Relaxed structures from a DFT study of these cases:
- Hf(NO3)4 adsorbed on a full inhibitor layer of acetic acid (bound by AcOH + NH2* → C2H3O2* + NH3; 4.3 per nm²) on amorphous Si3N4 with 4.3 NH2 and 4.3 NH per nm²
- the reaction N-H* + Hf(NO3)4 → N-Hf(NO3)3* + HNO3 at a full inhibitor layer of acetic acid (bound by AcOH + NH2* → C2H3O2* + NH3; 4.3 per nm²) on amorphous Si3N4 with 4.3 NH2 and 4.3 NH per nm²
- the reaction [C2H3O2]* + Hf(NO3)4 → NO3* + [C2H3O2]Hf(NO3)3 at a full inhibitor layer of acetic acid (bound by AcOH + NH2* → C2H3O2* + NH3; 4.3 per nm²) on amorphous Si3N4 with 4.3 NH2 and 4.3 NH per nm²
- Hf(NO3)4 adsorbed on a full inhibitor layer of acetic acid (bound by AcOH + NH2* → C2H3O2* + NH3; 4.3 per nm²), less one molecule per cell, on amorphous Si3N4 with 4.3 NH2 and 4.3 NH per nm²
- the reaction N-H* + Hf(NO3)4 → N-Hf(NO3)3* + HNO3 at a full inhibitor layer of acetic acid (bound by AcOH + NH2* → C2H3O2* + NH3; 4.3 per nm²), less one molecule per cell, on amorphous Si3N4 with 4.3 NH2 and 4.3 NH per nm²
- the reaction [C2H3O2]* + Hf(NO3)4 → NO3* + [C2H3O2]Hf(NO3)3 at a full inhibitor layer of acetic acid (bound by AcOH + NH2* → C2H3O2* + NH3; 4.3 per nm²), less one molecule per cell, on amorphous Si3N4 with 4.3 NH2 and 4.3 NH per nm²

They can include metastable forms and reference structures, such as a clean host or a free molecule. Learned potentials proposed many of the starting structures, and made any amorphous part.

A slab (C10H33HfN45O22Si31), relaxed in r2SCAN+rVV10 with the first 39 atoms held:
142
Lattice="10.7284 0 0 0.5929 10.8538 0 0 0 27.5" pbc="T T F"
H 2.188 4.547 6
H 5.754 2.33 6.18
H 10.494 4.261 6.169
H 3.997 7.335 6.398
H 6.981 8.052 6.417
H 3.483 2.948 6.589
H 6.258 10.457 6.727
H 5.228 4.859 6.786
Si 1.007 4.577 6.898
H 1.956 8.568 7.009
H 10.335 1.802 7.178
N 3.734 6.919 7.282
Si 5.192 1.868 7.478
N 3.711 2.662 7.536
N 8.811 6.255 7.483
H 2.967 10.382 7.474
N 5.474 0.144 7.553
H 8.732 0.884 7.605
H 11.187 8.916 7.608
N 0.959 6.191 7.706
Si 7.428 7.49 7.714
N 8.138 0.096 7.828
Si 4.791 5.75 7.882
Si 2.231 7.385 7.867
N 10.335 8.554 8.019
N 1.193 3.546 8.275
Si 10.277 6.88 8.401
N 3.258 10.443 8.433
Si 10.619 2.415 8.501
N 6.178 6.616 8.522
Si 6.697 0.455 8.707
N 6.376 2.136 8.839
Si 2.889 3.427 8.774
Si 9.291 9.658 8.783
Si 8.696 4.95 8.914
N 7.897 8.588 8.904
N 9.094 3.269 8.985
N 3.942 4.813 9.137
N 2.371 7.853 9.543
Si 2.259 0.793 9.619
N 0.536 1.147 9.585
Si 3.478 9.261 9.639
Si 7.488 3.038 9.84
N 9.799 5.957 9.788
N 7.271 4.745 9.884
N 3.087 2.259 9.982
N 4.974 8.638 10.013
Si 6.63 8.924 10.027
Si 6.419 6.203 10.212
N 7.112 10.53 10.342
N 9.65 10.504 10.314
Si 3.942 5.085 10.83
N 3.403 10.56 10.819
Si 10.517 0.256 10.911
Si 1.974 7.062 11.101
N 7.03 7.598 11.082
N 5.011 6.29 11.237
N 2.308 5.331 11.267
N 7.768 2.494 11.478
Si 10.031 5.745 11.453
Si 8.431 10.281 11.51
Si 3.683 2.45 11.589
N 4.679 3.788 11.622
Si 4.715 7.944 11.637
N 0.391 7.039 11.739
N 0.951 9.687 11.653
N 10.519 4.102 11.815
N 3.039 7.994 12.137
N 4.75 1.253 12.151
N 10.465 1.361 12.304
Si 9.416 2.766 12.269
Si 1.45 4.23 12.314
Si 4.37 10.711 12.271
Si 10.65 8.538 12.446
N 8.975 8.817 12.358
Si 6.447 1.695 12.515
N 2.22 2.689 12.524
N 8.723 6.009 12.515
Si 7.927 7.484 12.506
H 4.922 4.093 12.564
N 5.236 9.284 12.617
N 7.336 0.3 12.859
Si 2.14 9.346 12.864
Si 1.291 1.389 13.172
H 8.51 5.345 13.251
N 2.916 10.842 13.328
H 5.805 9.253 13.45
H 7.648 0.069 13.793
O 9.043 3.252 13.811
O 6.261 2.635 13.892
O 1.383 4.917 13.871
O 6.959 7.618 13.854
N 0.89 8.724 13.887
O 3.615 5.038 14.104
H 1.041 7.968 14.542
C 2.5 5.195 14.559
O 0.968 1.957 14.738
O 6.911 5.543 14.715
C 6.585 6.703 14.778
O 5.281 0.924 14.99
C 5.644 2.076 14.973
C 8.928 2.718 15.046
O 8.718 1.549 15.246
H 4.876 7.804 15.395
O 9.179 7.659 15.608
H 5.076 3.977 15.74
C 5.748 7.322 15.842
C 0.955 1.428 15.928
H 9.988 4.359 15.88
C 2.256 5.729 15.935
H 8.258 4.462 16.03
H 2.6 6.764 15.978
O 0.617 0.257 16.114
C 5.484 3.034 16.104
C 9.097 3.767 16.097
H 1.209 5.702 16.224
H 6.317 8.112 16.335
N 9.876 8.379 16.262
H 6.464 3.251 16.529
O 9.637 9.602 16.497
H 2.869 5.173 16.646
H 5.433 6.574 16.565
H 1.038 3.351 16.82
O 10.976 7.963 16.803
H 2.518 2.403 16.903
H 4.866 2.579 16.875
C 1.428 2.353 16.995
O 2.617 8.979 16.96
H 9.141 3.312 17.084
O 4.593 9.783 17.456
N 3.409 9.786 17.578
Hf 0.728 9.852 17.836
H 1.191 2.006 17.994
O 9.556 0.766 18.133
O 2.772 10.601 18.345
O 9.941 8.852 19.123
O 1.293 8.365 19.343
N 9.895 0.974 19.365
N 10.814 8.137 19.748
O 0.071 0.157 19.764
O 9.431 1.842 20.035
O 10.543 7.349 20.594

A slab (C10H33HfN45O22Si31), relaxed in r2SCAN+rVV10 with the first 39 atoms held:
142
Lattice="10.7284 0 0 0.5929 10.8538 0 0 0 27.5" pbc="T T F"
H 2.188 4.547 6
H 5.754 2.33 6.18
H 10.494 4.261 6.169
H 3.997 7.335 6.398
H 6.981 8.052 6.417
H 3.483 2.948 6.589
H 6.258 10.457 6.727
H 5.228 4.859 6.786
Si 1.007 4.577 6.898
H 1.956 8.568 7.009
H 10.335 1.802 7.178
N 3.734 6.919 7.282
Si 5.192 1.868 7.478
N 3.711 2.662 7.536
N 8.811 6.255 7.483
H 2.967 10.382 7.474
N 5.474 0.144 7.553
H 8.732 0.884 7.605
H 11.187 8.916 7.608
N 0.959 6.191 7.706
Si 7.428 7.49 7.714
N 8.138 0.096 7.828
Si 4.791 5.75 7.882
Si 2.231 7.385 7.867
N 10.335 8.554 8.019
N 1.193 3.546 8.275
Si 10.277 6.88 8.401
N 3.258 10.443 8.433
Si 10.619 2.415 8.501
N 6.178 6.616 8.522
Si 6.697 0.455 8.707
N 6.376 2.136 8.839
Si 2.889 3.427 8.774
Si 9.291 9.658 8.783
Si 8.696 4.95 8.914
N 7.897 8.588 8.904
N 9.094 3.269 8.985
N 3.942 4.813 9.137
N 2.371 7.853 9.543
Si 2.264 0.795 9.617
N 0.54 1.143 9.571
Si 3.486 9.259 9.635
Si 7.499 3.036 9.831
N 9.793 5.963 9.791
N 7.27 4.741 9.88
N 3.071 2.27 10.001
N 4.98 8.628 10.014
Si 6.635 8.918 10.04
Si 6.42 6.197 10.214
N 7.104 10.532 10.345
N 9.642 10.521 10.313
Si 3.93 5.084 10.828
N 3.428 10.562 10.806
Si 10.519 0.258 10.896
Si 1.969 7.055 11.095
N 7.043 7.584 11.09
N 5.009 6.283 11.232
N 2.296 5.323 11.272
N 7.792 2.493 11.459
Si 10.026 5.752 11.454
Si 8.42 10.312 11.518
Si 3.658 2.451 11.619
N 4.652 3.791 11.633
Si 4.7 7.932 11.633
N 0.972 9.688 11.622
N 0.389 7.045 11.741
N 10.509 4.108 11.815
N 3.033 7.981 12.127
N 4.748 1.262 12.172
N 10.472 1.356 12.283
Si 9.426 2.762 12.263
Si 1.434 4.232 12.335
N 8.99 8.848 12.338
Si 4.397 10.695 12.252
Si 10.657 8.56 12.417
Si 6.438 1.736 12.484
N 8.719 6.025 12.528
Si 7.934 7.517 12.513
N 2.204 2.687 12.58
H 4.905 4.113 12.564
N 5.284 9.269 12.581
Si 2.155 9.335 12.845
N 7.284 0.318 12.872
Si 1.292 1.354 13.187
H 8.664 5.433 13.349
N 2.946 10.816 13.304
H 5.614 9.156 13.531
O 6.346 2.842 13.733
H 7.772 0.275 13.76
O 9.122 3.196 13.846
O 1.325 4.907 13.883
O 7.106 7.659 13.947
N 0.873 8.773 13.878
O 3.548 5.076 14.145
C 2.433 5.191 14.6
H 1.016 8.035 14.554
O 0.747 1.553 14.775
C 5.696 2.685 14.914
C 8.948 2.614 15.05
O 5.022 1.71 15.15
O 3.798 8.289 15.06
O 8.499 1.502 15.196
C 7.76 7.56 15.151
H 8.964 9.27 15.28
H 6.51 4.621 15.377
O 8.062 6.484 15.597
H 7.274 9.596 15.626
O 4.958 10.024 15.702
C 5.939 3.825 15.845
C 8.072 8.874 15.781
N 3.986 9.201 15.826
C 1.245 1.032 15.881
C 2.127 5.608 16.002
O 2.451 1.135 16.118
H 10.438 3.72 16.057
H 8.865 4.477 16.081
H 1.174 6.131 16.072
C 9.37 3.515 16.163
H 4.984 4.205 16.198
H 0.637 10.241 16.231
H 2.937 6.212 16.399
H 2.047 4.706 16.617
C 0.265 0.331 16.743
H 6.473 3.441 16.718
H 10.053 0.877 16.785
H 8.285 8.747 16.84
O 3.235 9.434 16.827
H 9.161 3.057 17.126
O 6.059 0.743 17.345
Hf 3.926 0.339 17.585
H 0.662 0.132 17.733
O 3.956 2.586 17.717
O 5.517 9.286 18.228
N 2.932 2.656 18.489
N 6.299 0.998 18.592
O 2.474 1.499 18.814
O 2.445 3.685 18.851
O 7.378 1.308 18.995
N 4.693 9.072 19.198
O 5.255 0.889 19.324
O 3.812 10.008 19.298
O 4.74 8.125 19.914

A slab (C10H33HfN45O22Si31), relaxed in r2SCAN+rVV10 with the first 39 atoms held:
142
Lattice="10.7284 0 0 0.5929 10.8538 0 0 0 27.5" pbc="T T F"
H 2.188 4.547 6
H 5.754 2.33 6.18
H 10.494 4.261 6.169
H 3.997 7.335 6.398
H 6.981 8.052 6.417
H 3.483 2.948 6.589
H 6.258 10.457 6.727
H 5.228 4.859 6.786
Si 1.007 4.577 6.898
H 1.956 8.568 7.009
H 10.335 1.802 7.178
N 3.734 6.919 7.282
Si 5.192 1.868 7.478
N 3.711 2.662 7.536
N 8.811 6.255 7.483
H 2.967 10.382 7.474
N 5.474 0.144 7.553
H 8.732 0.884 7.605
H 11.187 8.916 7.608
N 0.959 6.191 7.706
Si 7.428 7.49 7.714
N 8.138 0.096 7.828
Si 4.791 5.75 7.882
Si 2.231 7.385 7.867
N 10.335 8.554 8.019
N 1.193 3.546 8.275
Si 10.277 6.88 8.401
N 3.258 10.443 8.433
Si 10.619 2.415 8.501
N 6.178 6.616 8.522
Si 6.697 0.455 8.707
N 6.376 2.136 8.839
Si 2.889 3.427 8.774
Si 9.291 9.658 8.783
Si 8.696 4.95 8.914
N 7.897 8.588 8.904
N 9.094 3.269 8.985
N 3.942 4.813 9.137
N 2.371 7.853 9.543
Si 2.262 0.794 9.616
N 0.539 1.14 9.571
Si 3.483 9.26 9.638
Si 7.492 3.039 9.833
N 9.796 5.965 9.788
N 7.268 4.743 9.876
N 3.08 2.264 9.99
N 4.978 8.634 10.023
Si 6.635 8.919 10.037
Si 6.42 6.2 10.215
N 7.109 10.531 10.345
N 9.647 10.507 10.311
Si 3.934 5.089 10.828
N 3.418 10.562 10.813
Si 10.52 0.25 10.896
Si 1.966 7.069 11.108
N 7.04 7.589 11.092
N 5.009 6.288 11.236
N 2.302 5.336 11.271
Si 10.029 5.753 11.447
N 7.776 2.499 11.469
Si 8.429 10.293 11.514
Si 3.673 2.452 11.6
N 4.663 3.794 11.63
Si 4.705 7.938 11.644
N 0.967 9.681 11.634
N 10.518 4.108 11.802
N 0.386 7.045 11.763
N 3.035 7.991 12.147
N 4.753 1.262 12.162
N 10.466 1.363 12.271
Si 9.422 2.77 12.256
Si 1.442 4.232 12.313
Si 4.386 10.707 12.259
N 8.981 8.834 12.355
Si 6.452 1.716 12.496
N 2.215 2.691 12.548
N 8.687 5.979 12.488
Si 7.943 7.492 12.509
Si 10.651 8.559 12.456
H 4.906 4.104 12.568
N 5.255 9.279 12.61
N 7.319 0.31 12.862
Si 2.145 9.352 12.866
Si 1.282 1.378 13.163
N 2.937 10.842 13.319
H 8.769 5.476 13.364
H 5.725 9.202 13.5
H 7.719 0.167 13.781
O 6.298 2.73 13.829
O 9.104 3.239 13.823
O 1.347 4.896 13.873
O 7.007 7.602 13.9
N 0.872 8.8 13.894
O 3.57 5.054 14.146
C 2.446 5.184 14.586
O 0.801 1.727 14.728
H 0.913 8.164 14.678
O 5.333 1.097 15.04
C 5.728 2.236 14.962
C 8.962 2.686 15.046
C 7.586 7.544 15.13
O 8.569 1.562 15.225
O 8.73 7.182 15.272
H 5.055 4.105 15.697
H 3.197 0.91 15.882
C 1.128 1.185 15.885
C 5.65 3.257 16.046
H 10.409 3.883 16.018
H 8.83 4.601 16.003
C 2.143 5.645 15.975
C 9.347 3.647 16.124
H 1.124 6.006 16.071
H 5.671 7.547 16.069
H 6.544 9.073 16.144
H 2.702 2.56 16.176
C 6.658 7.986 16.209
H 6.649 3.634 16.269
H 2.86 6.41 16.27
O 0.294 0.471 16.441
C 2.464 1.524 16.418
H 2.274 4.803 16.661
H 5.226 2.817 16.944
O 9.289 9.954 16.934
H 9.152 3.223 17.106
O 11.04 7.982 17.056
H 7.06 7.735 17.187
O 2.499 9.492 17.175
O 7.092 0.494 17.441
H 2.543 1.331 17.482
N 8.212 0.108 17.563
O 9.882 6.337 17.913
N 10.265 7.465 17.952
O 3.914 8.089 18.076
N 2.881 8.69 18.11
Hf 11.225 9.943 18.077
O 9.067 0.644 18.369
O 9.984 8.286 18.897
O 1.1 0.617 19.124
O 2.033 8.605 19.064
N 0.595 0.365 20.297
O 11.058 10.267 20.256
O 0.9 0.955 21.281

A slab (C10H33N41O10Si31), relaxed in r2SCAN+rVV10 with the first 39 atoms held:
125
Lattice="10.7284 0 0 0.5929 10.8538 0 0 0 25" pbc="T T F"
H 2.188 4.547 6
H 5.754 2.33 6.18
H 10.494 4.261 6.169
H 3.997 7.335 6.398
H 6.981 8.052 6.418
H 3.483 2.948 6.589
H 6.258 10.457 6.727
H 5.228 4.859 6.786
Si 1.007 4.577 6.898
H 1.956 8.568 7.009
H 10.335 1.802 7.179
N 3.734 6.919 7.282
Si 5.192 1.868 7.478
N 3.711 2.662 7.536
N 8.811 6.255 7.483
H 2.967 10.382 7.474
N 5.474 0.144 7.553
H 8.732 0.884 7.606
H 11.187 8.916 7.608
N 0.959 6.191 7.706
Si 7.428 7.49 7.714
N 8.138 0.096 7.828
Si 4.791 5.75 7.882
Si 2.231 7.385 7.867
N 10.335 8.554 8.019
N 1.193 3.546 8.275
Si 10.277 6.88 8.401
N 3.258 10.443 8.433
Si 10.619 2.415 8.501
N 6.178 6.616 8.522
Si 6.697 0.455 8.707
N 6.376 2.136 8.839
Si 2.889 3.427 8.774
Si 9.291 9.658 8.783
Si 8.696 4.95 8.914
N 7.897 8.588 8.904
N 9.094 3.269 8.985
N 3.942 4.813 9.137
N 2.371 7.853 9.543
Si 2.262 0.795 9.617
N 0.54 1.14 9.566
Si 3.485 9.26 9.636
Si 7.494 3.038 9.83
N 9.796 5.964 9.786
N 7.267 4.742 9.875
N 3.076 2.269 10
N 4.979 8.63 10.019
Si 6.635 8.919 10.037
Si 6.418 6.198 10.213
N 7.106 10.531 10.346
N 9.645 10.508 10.312
Si 3.93 5.091 10.829
N 3.424 10.562 10.809
Si 10.521 0.254 10.894
Si 1.965 7.072 11.106
N 7.044 7.585 11.087
N 5.009 6.289 11.236
N 2.3 5.338 11.281
Si 10.032 5.747 11.443
N 7.778 2.497 11.461
Si 8.427 10.298 11.514
Si 3.659 2.456 11.618
N 4.65 3.8 11.643
Si 4.701 7.939 11.64
N 0.972 9.676 11.609
N 10.514 4.102 11.797
N 11.111 7.047 11.751
N 3.034 7.995 12.145
N 4.749 1.268 12.178
N 10.468 1.358 12.267
Si 9.425 2.759 12.257
Si 1.434 4.23 12.32
Si 4.385 10.709 12.258
Si 10.651 8.565 12.437
N 8.978 8.835 12.357
Si 6.452 1.72 12.484
N 8.695 5.979 12.489
Si 7.949 7.488 12.499
N 2.21 2.698 12.574
H 4.91 4.112 12.575
N 5.26 9.279 12.601
N 7.313 0.314 12.862
Si 2.145 9.366 12.852
Si 1.27 1.379 13.209
N 2.945 10.842 13.314
H 8.772 5.469 13.362
H 5.745 9.208 13.483
H 7.736 0.204 13.777
O 6.309 2.766 13.795
O 9.107 3.207 13.829
O 1.282 4.946 13.857
O 7.005 7.581 13.891
N 0.865 8.823 13.87
O 3.474 5.225 14.255
C 2.315 5.376 14.585
O 0.755 1.689 14.736
H 0.893 8.255 14.7
C 5.809 2.303 14.965
O 5.475 1.152 15.123
C 8.971 2.648 15.055
C 7.501 7.407 15.136
O 8.509 1.556 15.248
O 8.616 6.985 15.338
H 4.974 4.12 15.656
H 3.361 1.374 15.807
H 2.628 2.966 15.887
C 1.895 6.027 15.87
H 0.841 6.298 15.867
C 1.258 1.318 15.96
C 5.71 3.383 15.992
H 10.496 3.781 15.979
H 8.937 4.561 16.019
H 5.555 7.333 15.994
C 9.431 3.592 16.123
H 6.665 3.903 16.077
H 2.526 6.894 16.064
H 6.362 8.893 16.123
C 6.517 7.811 16.185
C 2.567 1.954 16.288
O 0.647 0.576 16.669
H 2.066 5.319 16.686
H 5.423 2.961 16.951
H 9.253 3.162 17.105
H 6.891 7.556 17.172
H 2.734 1.942 17.363

A slab (C10H33N41O10Si31), relaxed in r2SCAN+rVV10 with the first 39 atoms held:
125
Lattice="10.7284 0 0 0.5929 10.8538 0 0 0 25" pbc="T T F"
H 2.188 4.547 6
H 5.754 2.33 6.18
H 10.494 4.261 6.169
H 3.997 7.335 6.398
H 6.981 8.052 6.418
H 3.483 2.948 6.589
H 6.258 10.457 6.727
H 5.228 4.859 6.786
Si 1.007 4.577 6.898
H 1.956 8.568 7.009
H 10.335 1.802 7.179
N 3.734 6.919 7.282
Si 5.192 1.868 7.478
N 3.711 2.662 7.536
N 8.811 6.255 7.483
H 2.967 10.382 7.474
N 5.474 0.144 7.553
H 8.732 0.884 7.606
H 11.187 8.916 7.608
N 0.959 6.191 7.706
Si 7.428 7.49 7.714
N 8.138 0.096 7.828
Si 4.791 5.75 7.882
Si 2.231 7.385 7.867
N 10.335 8.554 8.019
N 1.193 3.546 8.275
Si 10.277 6.88 8.401
N 3.258 10.443 8.433
Si 10.619 2.415 8.501
N 6.178 6.616 8.522
Si 6.697 0.455 8.707
N 6.376 2.136 8.839
Si 2.889 3.427 8.774
Si 9.291 9.658 8.783
Si 8.696 4.95 8.914
N 7.897 8.588 8.904
N 9.094 3.269 8.985
N 3.942 4.813 9.137
N 2.371 7.853 9.543
Si 2.261 0.794 9.618
N 0.538 1.144 9.574
Si 3.485 9.26 9.635
Si 7.496 3.037 9.834
N 9.795 5.961 9.788
N 7.268 4.742 9.878
N 3.081 2.265 9.992
N 4.978 8.627 10.016
Si 6.633 8.917 10.034
Si 6.418 6.198 10.212
N 7.101 10.53 10.345
N 9.64 10.512 10.317
Si 3.93 5.092 10.828
N 3.425 10.561 10.807
Si 10.52 0.254 10.901
Si 1.964 7.072 11.105
N 7.048 7.583 11.079
N 5.009 6.289 11.239
N 2.299 5.338 11.276
Si 10.028 5.747 11.449
N 7.781 2.498 11.47
Si 8.417 10.301 11.516
Si 3.662 2.456 11.609
N 4.655 3.798 11.633
Si 4.699 7.941 11.639
N 0.972 9.67 11.598
N 11.108 7.048 11.746
N 10.51 4.103 11.81
N 3.032 7.994 12.147
N 4.747 1.269 12.175
N 10.47 1.352 12.289
Si 9.426 2.756 12.272
Si 1.436 4.228 12.314
Si 4.382 10.711 12.258
Si 10.644 8.565 12.427
N 8.968 8.836 12.359
Si 6.446 1.723 12.492
N 8.704 5.99 12.509
Si 7.94 7.487 12.499
N 2.209 2.698 12.552
H 4.915 4.106 12.566
N 5.259 9.282 12.597
N 7.295 0.309 12.868
Si 2.137 9.367 12.852
Si 1.284 1.382 13.214
N 2.942 10.838 13.308
H 8.737 5.471 13.38
H 5.758 9.22 13.471
H 7.749 0.216 13.771
O 6.316 2.772 13.799
O 9.115 3.181 13.853
O 1.307 4.948 13.855
O 6.966 7.577 13.863
N 0.851 8.824 13.858
O 3.511 5.163 14.218
C 2.361 5.341 14.568
H 0.853 8.348 14.743
O 0.912 1.781 14.769
C 5.767 2.365 14.97
O 5.341 1.248 15.144
C 9.029 2.569 15.057
C 7.063 6.965 15.058
O 8.583 1.461 15.214
O 8.001 6.272 15.372
H 4.972 6.928 15.379
H 4.921 4.149 15.7
C 1.282 1.12 15.918
H 10.505 3.827 15.899
C 1.995 6.027 15.854
H 2.45 7.019 15.863
C 5.869 7.253 15.912
C 5.731 3.467 15.978
H 6.652 4.048 15.954
H 0.919 6.108 15.988
H 5.786 8.33 16.072
O 0.839 0.051 16.214
H 3.251 1.787 16.212
C 9.513 3.46 16.157
H 8.868 4.337 16.234
C 2.282 1.902 16.708
H 2.031 2.963 16.711
H 2.433 5.475 16.688
H 5.954 6.739 16.865
H 5.552 3.057 16.969
H 9.528 2.911 17.095
H 2.352 1.513 17.721

A slab (C10H33HfN45O22Si31), relaxed in r2SCAN+rVV10 with the first 39 atoms held:
142
Lattice="10.7284 0 0 0.5929 10.8538 0 0 0 27.5" pbc="T T F"
H 2.188 4.547 6
H 5.754 2.33 6.18
H 10.494 4.261 6.169
H 3.997 7.335 6.398
H 6.981 8.052 6.417
H 3.483 2.948 6.589
H 6.258 10.457 6.727
H 5.228 4.859 6.786
Si 1.007 4.577 6.898
H 1.956 8.568 7.009
H 10.335 1.802 7.178
N 3.734 6.919 7.282
Si 5.192 1.868 7.478
N 3.711 2.662 7.536
N 8.811 6.255 7.483
H 2.967 10.382 7.474
N 5.474 0.144 7.553
H 8.732 0.884 7.605
H 11.187 8.916 7.608
N 0.959 6.191 7.706
Si 7.428 7.49 7.714
N 8.138 0.096 7.828
Si 4.791 5.75 7.882
Si 2.231 7.385 7.867
N 10.335 8.554 8.019
N 1.193 3.546 8.275
Si 10.277 6.88 8.401
N 3.258 10.443 8.433
Si 10.619 2.415 8.501
N 6.178 6.616 8.522
Si 6.697 0.455 8.707
N 6.376 2.136 8.839
Si 2.889 3.427 8.774
Si 9.291 9.658 8.783
Si 8.696 4.95 8.914
N 7.897 8.588 8.904
N 9.094 3.269 8.985
N 3.942 4.813 9.137
N 2.371 7.853 9.543
Si 2.251 0.79 9.618
N 0.528 1.147 9.589
Si 3.472 9.262 9.642
N 9.81 5.956 9.79
Si 7.49 3.036 9.854
N 7.272 4.744 9.886
N 3.084 2.252 9.968
N 4.966 8.641 10.028
Si 6.623 8.919 10.025
Si 6.423 6.207 10.219
N 7.105 10.524 10.325
N 9.637 10.513 10.32
Si 3.944 5.093 10.825
N 3.391 10.557 10.822
Si 10.507 0.259 10.918
Si 1.963 7.069 11.099
N 7.036 7.604 11.089
N 2.304 5.338 11.243
N 5.009 6.297 11.239
N 7.776 2.497 11.511
Si 10.031 5.753 11.459
Si 8.413 10.255 11.503
Si 3.696 2.449 11.559
N 4.69 3.789 11.6
Si 4.691 7.944 11.648
N 0.933 9.675 11.633
N 0.394 7.037 11.782
N 10.529 4.119 11.856
N 4.754 1.245 12.098
N 3.013 8.007 12.131
N 10.485 1.374 12.317
Si 9.43 2.78 12.302
Si 1.472 4.243 12.306
Si 4.377 10.706 12.265
N 8.981 8.806 12.378
Si 6.43 1.672 12.508
N 2.241 2.697 12.496
H 4.943 4.096 12.538
N 8.695 5.986 12.48
Si 7.92 7.474 12.52
Si 10.655 8.538 12.493
N 5.24 9.273 12.628
N 7.24 0.233 12.837
Si 2.115 9.377 12.847
Si 1.32 1.419 13.17
H 8.518 5.337 13.239
N 2.92 10.847 13.325
H 5.691 9.198 13.53
H 8.175 10.844 13.755
O 6.249 2.562 13.921
O 9.099 3.254 13.887
O 1.545 4.838 13.886
O 7.029 7.558 13.939
O 3.776 5.082 14.015
N 0.909 8.752 13.956
C 2.711 4.874 14.557
O 7.034 5.423 14.648
H 2.523 7.722 14.737
O 8.775 1.26 14.812
O 1.132 1.974 14.795
O 4.775 1.14 14.898
C 5.457 2.136 14.947
C 8.887 2.453 14.941
C 6.938 6.601 14.895
O 3.496 7.809 14.953
O 9.694 7.287 15.134
O 8.832 9.615 15.48
O 0.298 0.103 15.562
O 10.269 5.244 15.572
N 10.49 6.413 15.61
C 0.935 1.131 15.774
N 3.582 8.85 15.832
H 5.599 4.059 15.877
Hf 10.868 9.012 15.928
C 2.601 4.585 16.018
O 4.666 9.306 16.006
H 3.003 3.581 16.145
C 5.56 3.007 16.153
O 0.815 6.919 16.159
C 8.867 3.099 16.287
H 8.321 4.039 16.272
C 6.7 7.127 16.273
H 6.835 8.201 16.339
H 1.579 4.614 16.373
O 2.54 9.21 16.374
N 8.61 10.407 16.491
H 9.893 3.32 16.58
H 3.233 5.269 16.581
H 5.68 6.868 16.566
O 6.934 0.021 16.693
H 6.487 2.756 16.662
H 4.747 2.778 16.835
H 2.608 1.216 17.005
H 8.455 2.389 17.001
H 7.378 6.616 16.956
C 1.537 1.437 17.094
O 9.625 10.594 17.212
H 1.432 2.489 17.343
O 9.663 8.019 17.647
H 1.104 0.8 17.86
O 0.813 8.964 18.064
N 10.516 8.344 18.543
O 10.39 8.098 19.705
